Relaxed crystal structures

Zr2CdSn3 (Pmma), no spin, relaxed in r2SCAN:
{"group": "Pmma", "cell": {"a": 4.169, "b": 4.173, "c": 15.563}, "sites": [["Zr", "2e", 0.25, 0, 0.0906], ["Zr", "2f", 0.25, 0.5, 0.5967], ["Sn", "2e", 0.25, 0, 0.4293], ["Sn", "2e", 0.25, 0, 0.7545], ["Sn", "2f", 0.25, 0.5, 0.9283], ["Cd", "2f", 0.25, 0.5, 0.2513]]}

Zr2ZnSn3 (Pmma), no spin, relaxed in r2SCAN:
{"group": "Pmma", "cell": {"a": 4.103, "b": 4.109, "c": 15.382}, "sites": [["Zr", "2e", 0.25, 0, 0.0932], ["Zr", "2f", 0.25, 0.5, 0.6013], ["Sn", "2e", 0.25, 0, 0.4285], ["Sn", "2e", 0.25, 0, 0.7541], ["Sn", "2f", 0.25, 0.5, 0.927], ["Zn", "2f", 0.25, 0.5, 0.2525]]}

Ti2Ge3Si (Pmma), relaxed in PBEsol:
{"group": "Pmma", "cell": {"a": 3.633, "b": 3.597, "c": 13.995}, "sites": [["Ti", "2e", 0.25, 0, 0.1064], ["Ti", "2f", 0.25, 0.5, 0.6061], ["Ge", "2e", 0.25, 0, 0.4362], ["Ge", "2e", 0.25, 0, 0.7499], ["Ge", "2f", 0.25, 0.5, 0.9362], ["Si", "2f", 0.25, 0.5, 0.2499]]}
